Relaxed structures: P4/mmm BaNb7O9(001) on P63mc InN(11-20)

2 cells of BaNb7O9(001) on 1 of InN(11-20), with [1-10] along [0001]; the film is strained by +3.5% and −3.4% in the plane and +0.2% along its normal. The learned potential PET-MAD placed the film on the substrate, for up to three pairs of terminations. DFT then relaxed up to 6 Å on each side of the interface, with the rest of the substrate held and the rest of the film rigid, and the same atoms of each slab alone.

The interface (2 Ba, 26 In, 26 N, 14 Nb and 18 O atoms), relaxed in r2SCAN+rVV10:
86
Lattice="5.723 0 0 0 6.1322 0 0 0 48" pbc="T T F"
N 0.712 1.997 7.121
N 3.573 4.13 7.124
In 2.737 2.245 7.371
In 5.599 3.882 7.374
In 0.01 0.993 8.874
N 3.57 1.031 8.919
N 0.709 5.1 8.919
In 2.872 5.137 8.876
N 0.695 2.032 10.675
In 2.865 2.053 10.713
In 0.003 4.077 10.713
N 3.556 4.099 10.676
In 0.011 1.022 12.454
N 3.566 1.022 12.454
N 0.705 5.11 12.454
In 2.872 5.11 12.454
N 0.705 2.044 14.225
In 2.872 2.044 14.225
In 0.011 4.088 14.225
N 3.566 4.088 14.225
In 0.011 1.022 15.995
N 3.566 1.022 15.995
N 0.705 5.11 15.995
In 2.872 5.11 15.995
N 0.705 2.044 17.765
In 2.872 2.044 17.765
In 0.011 4.088 17.765
N 3.566 4.088 17.765
In 0.011 1.022 19.535
N 3.566 1.022 19.535
N 0.705 5.11 19.535
In 2.872 5.11 19.535
N 0.705 2.044 21.305
In 2.872 2.044 21.305
In 0.011 4.088 21.305
N 3.566 4.088 21.305
In 0.011 1.022 23.076
N 3.566 1.022 23.076
N 0.705 5.11 23.076
In 2.872 5.11 23.076
In 2.863 2.058 24.814
In 0.001 4.072 24.813
N 0.697 2.03 24.868
N 3.559 4.101 24.867
N 3.563 1.046 26.63
In 5.718 0.975 26.613
N 0.702 5.083 26.63
In 2.857 5.154 26.613
In 2.795 2.179 28.242
In 5.658 3.947 28.242
N 0.696 1.963 28.379
N 3.558 4.162 28.377
O 2 0.001 30.46
Nb 0.546 1.501 30.545
O 2.033 3.024 30.536
O 4.892 3.088 30.536
Nb 3.408 4.615 30.545
O 4.865 6.11 30.46
Nb 1.986 6.116 32.542
Nb 4.846 6.126 32.543
Nb 4.855 3.048 32.565
Nb 1.991 3.063 32.564
O 3.416 1.52 32.657
O 0.555 4.592 32.656
Nb 0.562 1.523 34.706
O 1.994 3.054 34.708
O 4.854 3.057 34.708
Nb 3.423 4.589 34.706
O 1.99 6.121 34.693
O 4.853 6.122 34.693
O 3.422 1.521 36.746
O 0.561 4.587 36.746
Nb 1.991 3.056 36.819
Nb 4.855 3.055 36.82
Nb 1.994 6.121 36.82
Nb 4.852 6.122 36.819
Nb 0.562 1.525 38.815
Nb 3.423 4.591 38.815
O 1.99 3.057 38.92
O 4.856 3.059 38.92
O 1.994 6.125 38.92
O 4.852 6.123 38.92
Ba 3.425 1.53 40.759
Ba 0.564 4.596 40.759
O 0.555 1.516 40.866
O 3.416 4.582 40.866

The slab of P63mc InN(11-20) alone (26 In and 26 N atoms), relaxed in r2SCAN+rVV10:
52
Lattice="5.723 0 0 0 6.1322 0 0 0 34.56" pbc="T T F"
N 0.712 1.997 6.634
N 3.573 4.13 6.638
In 2.737 2.245 6.884
In 5.599 3.882 6.887
In 0.01 0.993 8.387
N 3.57 1.031 8.432
N 0.709 5.1 8.432
In 2.872 5.137 8.389
N 0.695 2.032 10.188
In 2.865 2.053 10.226
In 0.003 4.077 10.227
N 3.556 4.099 10.189
In 0.011 1.022 11.968
N 3.566 1.022 11.968
N 0.705 5.11 11.968
In 2.872 5.11 11.968
N 0.705 2.044 13.738
In 2.872 2.044 13.738
In 0.011 4.088 13.738
N 3.566 4.088 13.738
In 0.011 1.022 15.508
N 3.566 1.022 15.508
N 0.705 5.11 15.508
In 2.872 5.11 15.508
N 0.705 2.044 17.278
In 2.872 2.044 17.278
In 0.011 4.088 17.278
N 3.566 4.088 17.278
In 0.011 1.022 19.049
N 3.566 1.022 19.049
N 0.705 5.11 19.049
In 2.872 5.11 19.049
N 0.705 2.044 20.819
In 2.872 2.044 20.819
In 0.011 4.088 20.819
N 3.566 4.088 20.819
In 0.011 1.022 22.589
N 3.566 1.022 22.589
N 0.705 5.11 22.589
In 2.872 5.11 22.589
In 2.865 2.054 24.34
In 0.004 4.079 24.34
N 0.697 2.034 24.361
N 3.558 4.099 24.361
N 3.57 1.026 26.126
N 0.708 5.107 26.126
In 0.009 1.003 26.166
In 2.87 5.131 26.166
In 2.739 2.229 27.695
In 5.6 3.903 27.695
N 0.701 2.006 27.922
N 3.562 4.127 27.921

The strained slab of P4/mmm BaNb7O9(001) alone (2 Ba, 14 Nb and 18 O atoms), relaxed in r2SCAN+rVV10:
34
Lattice="5.723 0 0 0 6.1322 0 0 0 24" pbc="T T F"
O 2.002 3.044 6.851
O 4.861 3.044 6.851
O 2 6.111 6.851
O 4.863 6.111 6.851
Nb 0.569 1.514 6.955
Nb 3.43 4.581 6.955
Nb 2 3.048 8.878
Nb 4.862 3.043 8.878
Nb 2.001 6.108 8.878
Nb 4.861 6.113 8.878
O 3.43 1.512 9.005
O 0.568 4.579 9.006
O 2.001 3.045 11.034
O 4.861 3.046 11.034
Nb 3.431 4.579 11.049
O 1.999 6.112 11.034
O 4.863 6.111 11.034
Nb 0.569 1.513 11.052
O 3.431 1.512 13.078
O 0.569 4.578 13.078
Nb 1.999 3.046 13.151
Nb 4.864 3.045 13.152
Nb 2.002 6.111 13.152
Nb 4.861 6.112 13.151
Nb 0.57 1.516 15.147
Nb 3.432 4.582 15.147
O 1.999 3.048 15.252
O 4.864 3.049 15.252
O 2.003 6.115 15.252
O 4.86 6.114 15.252
Ba 3.433 1.52 17.091
Ba 0.572 4.587 17.091
O 0.563 1.507 17.198
O 3.425 4.573 17.198

The interface (2 Ba, 26 In, 26 N, 14 Nb and 18 O atoms), relaxed in r2SCAN+rVV10:
86
Lattice="5.723 0 0 0 6.1322 0 0 0 48" pbc="T T F"
N 0.712 1.997 7.054
N 3.573 4.13 7.057
In 2.737 2.245 7.303
In 5.599 3.882 7.307
In 0.01 0.993 8.807
In 2.872 5.137 8.809
N 3.57 1.031 8.852
N 0.709 5.1 8.852
N 0.695 2.032 10.608
In 2.865 2.053 10.646
In 0.003 4.077 10.646
N 3.556 4.099 10.609
In 0.011 1.022 12.387
N 3.566 1.022 12.387
N 0.705 5.11 12.387
In 2.872 5.11 12.387
N 0.705 2.044 14.158
In 2.872 2.044 14.158
In 0.011 4.088 14.158
N 3.566 4.088 14.158
In 0.011 1.022 15.928
N 3.566 1.022 15.928
N 0.705 5.11 15.928
In 2.872 5.11 15.928
N 0.705 2.044 17.698
In 2.872 2.044 17.698
In 0.011 4.088 17.698
N 3.566 4.088 17.698
In 0.011 1.022 19.468
N 3.566 1.022 19.468
N 0.705 5.11 19.468
In 2.872 5.11 19.468
N 0.705 2.044 21.238
In 2.872 2.044 21.238
In 0.011 4.088 21.238
N 3.566 4.088 21.238
In 0.011 1.022 23.009
N 3.566 1.022 23.009
N 0.705 5.11 23.009
In 2.872 5.11 23.009
In 2.875 2.037 24.783
N 0.711 2.055 24.758
In 0.013 4.095 24.783
N 3.571 4.077 24.757
In 0.012 1.05 26.534
In 2.874 5.081 26.534
N 3.57 0.985 26.566
N 0.709 5.146 26.566
N 0.712 2.089 28.236
N 3.573 4.042 28.236
In 2.823 2.058 28.264
In 5.684 4.074 28.265
O 3.064 1.453 30.427
O 0.205 4.678 30.425
Ba 0.133 1.438 30.627
Ba 2.994 4.698 30.626
O 1.568 0.013 32.519
O 1.576 3.06 32.485
O 4.438 3.07 32.484
O 4.429 6.118 32.519
Nb 3.011 1.542 32.563
Nb 0.149 4.59 32.563
Nb 4.438 -0.001 34.589
O 0.146 1.534 34.632
Nb 1.574 3.069 34.58
Nb 4.437 3.064 34.58
O 3.007 4.597 34.633
Nb 1.573 6.127 34.589
O 1.574 0.001 36.704
O 4.435 0 36.704
Nb 3.006 1.532 36.67
O 1.573 3.066 36.704
O 4.435 3.067 36.704
Nb 0.145 4.598 36.67
O 0.144 1.53 38.731
O 3.005 4.596 38.731
Nb 1.578 3.062 38.892
Nb 4.432 3.064 38.893
Nb 1.57 6.13 38.893
Nb 4.44 6.128 38.892
Nb 3.007 1.539 40.798
Nb 0.145 4.605 40.798
O 4.436 0.003 40.922
O 1.575 3.07 40.922
O 4.436 3.065 40.923
O 1.574 6.131 40.923

The strained slab of P4/mmm BaNb7O9(001) alone (2 Ba, 14 Nb and 18 O atoms), relaxed in r2SCAN+rVV10:
34
Lattice="5.723 0 0 0 6.1322 0 0 0 24" pbc="T T F"
O 3.007 1.565 6.785
O 0.145 4.56 6.787
Ba 0.146 1.561 6.919
Ba 3.007 4.57 6.918
Nb 3.007 1.529 8.835
O 1.576 3.064 8.767
O 4.438 3.064 8.767
Nb 0.145 4.599 8.834
O 1.575 6.13 8.756
O 4.438 6.13 8.756
Nb 1.578 0 10.87
Nb 4.436 0.001 10.87
O 0.146 1.531 10.91
Nb 1.578 3.062 10.872
Nb 4.436 3.062 10.872
O 3.007 4.598 10.91
Nb 3.008 1.532 12.949
Nb 0.147 4.598 12.949
O 1.576 0.001 12.982
O 1.575 3.065 12.983
O 4.437 3.067 12.982
O 4.437 6.131 12.983
O 0.146 1.529 15.009
O 3.007 4.596 15.009
Nb 1.58 3.061 15.171
Nb 4.434 3.063 15.172
Nb 1.572 6.129 15.172
Nb 4.442 6.128 15.171
Nb 3.009 1.538 17.076
Nb 0.147 4.604 17.076
O 4.438 0.003 17.2
O 1.577 3.069 17.2
O 4.438 3.064 17.201
O 1.576 6.13 17.201
